Relaxed structures from a DFT study of trifluoroacetylacetone (enol) adsorbed on Ru(0001), with a quarter layer of O in hcp hollows (2×2)

They can include metastable forms and reference structures, such as a clean host or a free molecule. Learned potentials proposed many of the starting structures, and made any amorphous part.

A slab (C5F3H5O6Ru64), relaxed in r2SCAN+rVV10 with the first 32 atoms held:
83
Lattice="10.788 0 0 -5.394 9.3427 0 0 0 28" pbc="T T F"
Ru 0 1.557 5
Ru 2.697 1.557 5
Ru 5.394 1.557 5
Ru 8.091 1.557 5
Ru -1.349 3.893 5
Ru 1.349 3.893 5
Ru 4.045 3.893 5
Ru 6.743 3.893 5
Ru -2.697 6.229 5
Ru 0 6.229 5
Ru 2.697 6.229 5
Ru 5.394 6.229 5
Ru -4.045 8.564 5
Ru -1.349 8.564 5
Ru 1.349 8.564 5
Ru 4.045 8.564 5
Ru 1.349 0.779 7.126
Ru 4.045 0.779 7.126
Ru 6.743 0.779 7.126
Ru 9.44 0.779 7.126
Ru 0 3.114 7.126
Ru 2.697 3.114 7.126
Ru 5.394 3.114 7.126
Ru 8.091 3.114 7.126
Ru -1.349 5.45 7.126
Ru 1.349 5.45 7.126
Ru 4.045 5.45 7.126
Ru 6.743 5.45 7.126
Ru -2.697 7.786 7.126
Ru 0 7.786 7.126
Ru 2.697 7.786 7.126
Ru 5.394 7.786 7.126
Ru -0.006 1.558 9.192
Ru 5.405 1.562 9.222
Ru -2.693 6.235 9.244
Ru 2.705 6.221 9.211
Ru 2.695 1.54 9.265
Ru 8.093 1.525 9.254
Ru -1.33 3.913 9.26
Ru 1.342 3.898 9.281
Ru 4.057 3.899 9.291
Ru 6.717 3.912 9.267
Ru 0.007 6.193 9.269
Ru 5.394 6.2 9.283
Ru -4.028 8.575 9.269
Ru -1.373 8.576 9.253
Ru 1.38 8.568 9.261
Ru 4.027 8.57 9.268
Ru 4.012 0.711 11.335
Ru 6.838 0.719 11.334
Ru 9.34 0.729 11.332
Ru 8.09 3.111 11.256
Ru -0.022 3.219 11.328
Ru 5.407 3.217 11.349
Ru 0.026 7.766 11.253
Ru 5.39 7.785 11.288
Ru 1.373 0.753 11.386
Ru 2.699 3.079 11.368
Ru -1.262 5.403 11.36
Ru 1.28 5.403 11.36
Ru 4.125 5.402 11.368
Ru 6.665 5.406 11.361
Ru -2.659 7.869 11.382
Ru 2.699 7.865 11.353
O -0.143 1.622 12.47
O 5.484 1.58 12.454
O -2.695 6.189 12.494
O 2.704 6.225 12.511
O -2.081 9.279 13.173
C 2.143 0.689 13.346
C 2.373 2.15 13.627
H 1.478 2.758 13.713
F -4.692 8.18 13.928
H 4.299 0.931 14.405
C 3.431 2.601 14.413
C -4.106 9.321 14.402
H 2.757 4.629 14.514
H 4.516 4.41 14.616
O 4.394 1.813 14.829
F 0.313 0.736 14.904
C 3.548 3.994 14.906
F -3.335 8.932 15.438
H 3.516 3.983 15.999

A slab (C5F3H5O6Ru64), relaxed in r2SCAN+rVV10 with the first 32 atoms held:
83
Lattice="10.788 0 0 -5.394 9.3427 0 0 0 28" pbc="T T F"
Ru 0 1.557 5
Ru 2.697 1.557 5
Ru 5.394 1.557 5
Ru 8.091 1.557 5
Ru -1.349 3.893 5
Ru 1.349 3.893 5
Ru 4.045 3.893 5
Ru 6.743 3.893 5
Ru -2.697 6.229 5
Ru 0 6.229 5
Ru 2.697 6.229 5
Ru 5.394 6.229 5
Ru -4.045 8.564 5
Ru -1.349 8.564 5
Ru 1.349 8.564 5
Ru 4.045 8.564 5
Ru 1.349 0.779 7.126
Ru 4.045 0.779 7.126
Ru 6.743 0.779 7.126
Ru 9.44 0.779 7.126
Ru 0 3.114 7.126
Ru 2.697 3.114 7.126
Ru 5.394 3.114 7.126
Ru 8.091 3.114 7.126
Ru -1.349 5.45 7.126
Ru 1.349 5.45 7.126
Ru 4.045 5.45 7.126
Ru 6.743 5.45 7.126
Ru -2.697 7.786 7.126
Ru 0 7.786 7.126
Ru 2.697 7.786 7.126
Ru 5.394 7.786 7.126
Ru 5.392 1.549 9.244
Ru -0.003 1.557 9.222
Ru -2.692 6.213 9.191
Ru 2.706 6.229 9.211
Ru 2.706 1.533 9.256
Ru 8.093 1.522 9.269
Ru -1.315 3.9 9.253
Ru 1.328 3.913 9.259
Ru 4.078 3.906 9.27
Ru 6.715 3.895 9.258
Ru 0.011 6.208 9.269
Ru 5.4 6.218 9.283
Ru -4.021 8.56 9.265
Ru -1.37 8.57 9.268
Ru 1.38 8.571 9.282
Ru 4.034 8.567 9.29
Ru 9.349 0.739 11.349
Ru 1.428 0.781 11.333
Ru 2.701 3.149 11.255
Ru 8.093 3.116 11.256
Ru 0.003 3.221 11.335
Ru -1.25 5.386 11.332
Ru 6.663 5.376 11.329
Ru 0.003 7.784 11.286
Ru 6.827 0.729 11.364
Ru 3.953 0.773 11.385
Ru 5.392 3.204 11.359
Ru 1.28 5.412 11.353
Ru 4.126 5.41 11.361
Ru -2.686 7.813 11.387
Ru 5.425 7.803 11.366
Ru 2.701 7.873 11.369
O -0.06 1.616 12.458
O 5.435 1.57 12.495
O -2.676 6.065 12.467
O 2.702 6.228 12.511
O 2.455 0.563 13.172
C -3.006 8.516 13.345
C -4.384 7.984 13.631
H 6.326 6.904 13.712
F -0.68 8.196 13.921
H 1.097 0.918 14.409
C -1.96 8.13 14.398
C 5.484 8.671 14.419
H 4.072 7.069 14.522
H 3.375 8.698 14.627
O 0.288 0.557 14.835
F -2.124 6.906 14.898
C 4.223 8.071 14.915
F -2.008 8.991 15.435
H 4.251 8.047 16.008

A slab (C5F3H5O6Ru64), relaxed in r2SCAN+rVV10 with the first 32 atoms held:
83
Lattice="10.788 0 0 -5.394 9.3427 0 0 0 28" pbc="T T F"
Ru 0 1.557 5
Ru 2.697 1.557 5
Ru 5.394 1.557 5
Ru 8.091 1.557 5
Ru -1.349 3.893 5
Ru 1.349 3.893 5
Ru 4.045 3.893 5
Ru 6.743 3.893 5
Ru -2.697 6.229 5
Ru 0 6.229 5
Ru 2.697 6.229 5
Ru 5.394 6.229 5
Ru -4.045 8.564 5
Ru -1.349 8.564 5
Ru 1.349 8.564 5
Ru 4.045 8.564 5
Ru 1.349 0.779 7.126
Ru 4.045 0.779 7.126
Ru 6.743 0.779 7.126
Ru 9.44 0.779 7.126
Ru 0 3.114 7.126
Ru 2.697 3.114 7.126
Ru 5.394 3.114 7.126
Ru 8.091 3.114 7.126
Ru -1.349 5.45 7.126
Ru 1.349 5.45 7.126
Ru 4.045 5.45 7.126
Ru 6.743 5.45 7.126
Ru -2.697 7.786 7.126
Ru 0 7.786 7.126
Ru 2.697 7.786 7.126
Ru 5.394 7.786 7.126
Ru 0.007 1.552 9.215
Ru 5.402 1.553 9.216
Ru -2.691 6.225 9.211
Ru 2.704 6.226 9.215
Ru 2.704 1.534 9.274
Ru 8.097 1.527 9.27
Ru -1.325 3.906 9.268
Ru 1.334 3.905 9.269
Ru 4.063 3.899 9.28
Ru 6.718 3.908 9.265
Ru 0.004 6.2 9.273
Ru 5.399 6.2 9.27
Ru -4.018 8.573 9.271
Ru -1.373 8.579 9.27
Ru 1.378 8.575 9.272
Ru 4.021 8.58 9.267
Ru 2.692 3.116 11.337
Ru 8.09 3.112 11.265
Ru -0.015 3.21 11.336
Ru 5.407 3.198 11.349
Ru 0.002 7.788 11.267
Ru 5.392 7.787 11.265
Ru 1.436 0.713 11.35
Ru 3.976 0.722 11.357
Ru 6.832 0.728 11.364
Ru 9.364 0.735 11.365
Ru -1.266 5.401 11.362
Ru 1.265 5.419 11.353
Ru 4.133 5.414 11.352
Ru 6.665 5.406 11.359
Ru -2.698 7.869 11.361
Ru 2.699 7.874 11.366
O 5.401 1.546 12.494
O 0.031 1.564 12.501
O -2.692 6.223 12.494
O 2.698 6.221 12.498
O 2.321 3.051 13.45
H 4.368 4.79 14.006
H 0.37 2.28 14.088
H 4.903 3.127 14.2
C 2.834 3.423 14.539
C 4.244 3.891 14.621
O -0.027 2.445 14.978
H 4.543 4.115 15.643
C 2.058 3.409 15.742
C 0.774 2.979 15.861
H 2.525 3.788 16.637
F -1.061 3.816 17.069
C 0.05 3.078 17.197
F -0.312 1.86 17.623
F 0.809 3.637 18.146

A slab (C5F3H5O6Ru64), relaxed in rev-vdW-DF2 with the first 32 atoms held:
83
Lattice="10.8452 0 0 -5.4226 9.3922 0 0 0 28.1484" pbc="T T F"
Ru 0 1.565 5.027
Ru 2.711 1.565 5.027
Ru 5.423 1.565 5.027
Ru 8.134 1.565 5.027
Ru -1.356 3.914 5.027
Ru 1.356 3.914 5.027
Ru 4.066 3.914 5.027
Ru 6.779 3.914 5.027
Ru -2.711 6.262 5.027
Ru 0 6.262 5.027
Ru 2.711 6.262 5.027
Ru 5.423 6.262 5.027
Ru -4.066 8.609 5.027
Ru -1.356 8.609 5.027
Ru 1.356 8.609 5.027
Ru 4.066 8.609 5.027
Ru 1.356 0.783 7.164
Ru 4.066 0.783 7.164
Ru 6.779 0.783 7.164
Ru 9.49 0.783 7.164
Ru 0 3.131 7.164
Ru 2.711 3.131 7.164
Ru 5.423 3.131 7.164
Ru 8.134 3.131 7.164
Ru -1.356 5.479 7.164
Ru 1.356 5.479 7.164
Ru 4.066 5.479 7.164
Ru 6.779 5.479 7.164
Ru -2.711 7.827 7.164
Ru 0 7.827 7.164
Ru 2.711 7.827 7.164
Ru 5.423 7.827 7.164
Ru -2.706 6.249 9.245
Ru 2.718 1.543 9.306
Ru 8.134 1.533 9.314
Ru -0.002 1.565 9.273
Ru 5.418 1.557 9.295
Ru -1.326 3.921 9.299
Ru 1.338 3.932 9.305
Ru 4.096 3.926 9.317
Ru 6.753 3.914 9.305
Ru 0.009 6.243 9.312
Ru 2.721 6.262 9.26
Ru 5.428 6.253 9.329
Ru -4.044 8.605 9.316
Ru -1.376 8.614 9.317
Ru 1.385 8.617 9.326
Ru 4.058 8.612 9.334
Ru 8.137 3.132 11.317
Ru 2.715 3.165 11.317
Ru 0.006 7.823 11.341
Ru 6.861 0.733 11.422
Ru 9.397 0.744 11.405
Ru 1.436 0.785 11.397
Ru 3.981 0.778 11.443
Ru 0.002 3.238 11.392
Ru 5.42 3.22 11.419
Ru -1.258 5.418 11.392
Ru 1.288 5.443 11.411
Ru 4.146 5.439 11.419
Ru 6.701 5.406 11.387
Ru 5.452 7.844 11.433
Ru 2.713 7.912 11.424
Ru -2.699 7.855 11.461
O -0.068 1.627 12.519
O -2.691 6.096 12.535
O 5.464 1.578 12.562
O 2.717 6.261 12.576
O 2.401 0.551 13.264
C -3.078 8.547 13.431
C -4.467 8.004 13.675
H 6.316 6.916 13.781
F -0.764 8.295 14.125
H 1.044 0.897 14.457
C -2.066 8.171 14.532
C 5.452 8.687 14.479
H 4.04 7.068 14.588
H 3.338 8.705 14.766
O 0.224 0.53 14.892
F -2.22 6.92 15.003
C 4.205 8.068 15.003
F -2.208 9.013 15.596
H 4.276 8.012 16.101

A slab (C5F3H5O6Ru64), relaxed in vdW-DF2 with the first 32 atoms held:
83
Lattice="11.1785 0 0 -5.5893 9.6809 0 0 0 29.0136" pbc="T T F"
Ru 0 1.613 5.181
Ru 2.795 1.613 5.181
Ru 5.589 1.613 5.181
Ru 8.384 1.613 5.181
Ru -1.398 4.034 5.181
Ru 1.398 4.034 5.181
Ru 4.191 4.034 5.181
Ru 6.987 4.034 5.181
Ru -2.795 6.455 5.181
Ru 0 6.455 5.181
Ru 2.795 6.455 5.181
Ru 5.589 6.455 5.181
Ru -4.191 8.874 5.181
Ru -1.398 8.874 5.181
Ru 1.398 8.874 5.181
Ru 4.191 8.874 5.181
Ru 1.398 0.807 7.384
Ru 4.191 0.807 7.384
Ru 6.987 0.807 7.384
Ru 9.782 0.807 7.384
Ru 0 3.227 7.384
Ru 2.795 3.227 7.384
Ru 5.589 3.227 7.384
Ru 8.384 3.227 7.384
Ru -1.398 5.647 7.384
Ru 1.398 5.647 7.384
Ru 4.191 5.647 7.384
Ru 6.987 5.647 7.384
Ru -2.795 8.068 7.384
Ru 0 8.068 7.384
Ru 2.795 8.068 7.384
Ru 5.589 8.068 7.384
Ru -2.787 6.456 9.529
Ru 2.803 6.454 9.534
Ru 0.009 1.611 9.557
Ru 2.79 1.585 9.6
Ru 5.584 1.605 9.562
Ru 8.381 1.577 9.598
Ru -1.365 4.045 9.586
Ru 6.957 4.033 9.59
Ru 1.376 4.056 9.592
Ru 4.224 4.051 9.606
Ru 0.009 6.43 9.599
Ru 5.593 6.443 9.619
Ru -4.16 8.877 9.623
Ru -1.431 8.872 9.596
Ru 1.432 8.885 9.61
Ru 4.181 8.876 9.627
Ru 4.134 0.791 11.745
Ru 8.386 3.225 11.651
Ru 2.798 3.254 11.66
Ru -0.003 3.36 11.743
Ru -1.289 5.584 11.748
Ru 6.901 5.566 11.733
Ru -0.002 8.063 11.671
Ru 7.085 0.744 11.775
Ru 1.499 0.809 11.798
Ru 9.67 0.762 11.751
Ru 5.584 3.333 11.769
Ru 1.316 5.604 11.764
Ru 4.286 5.592 11.772
Ru 5.606 8.065 11.771
Ru 2.79 8.168 11.777
Ru -2.787 8.134 11.881
O 5.618 1.621 12.894
O -0.11 1.705 12.861
O -2.773 6.283 12.884
O 2.804 6.45 12.911
O 2.11 0.495 13.82
C -3.367 8.797 13.949
C 6.497 8.085 14.19
H 6.552 7.009 14.277
F -1.037 8.896 14.688
H 0.559 0.752 14.817
C 5.44 8.663 14.905
C -2.309 8.492 15.042
H 4.298 6.844 15.103
O 10.97 0.274 15.226
H 3.344 8.338 15.212
F -2.23 7.17 15.385
C 4.296 7.868 15.466
F -2.622 9.179 16.203
H 4.38 7.868 16.557
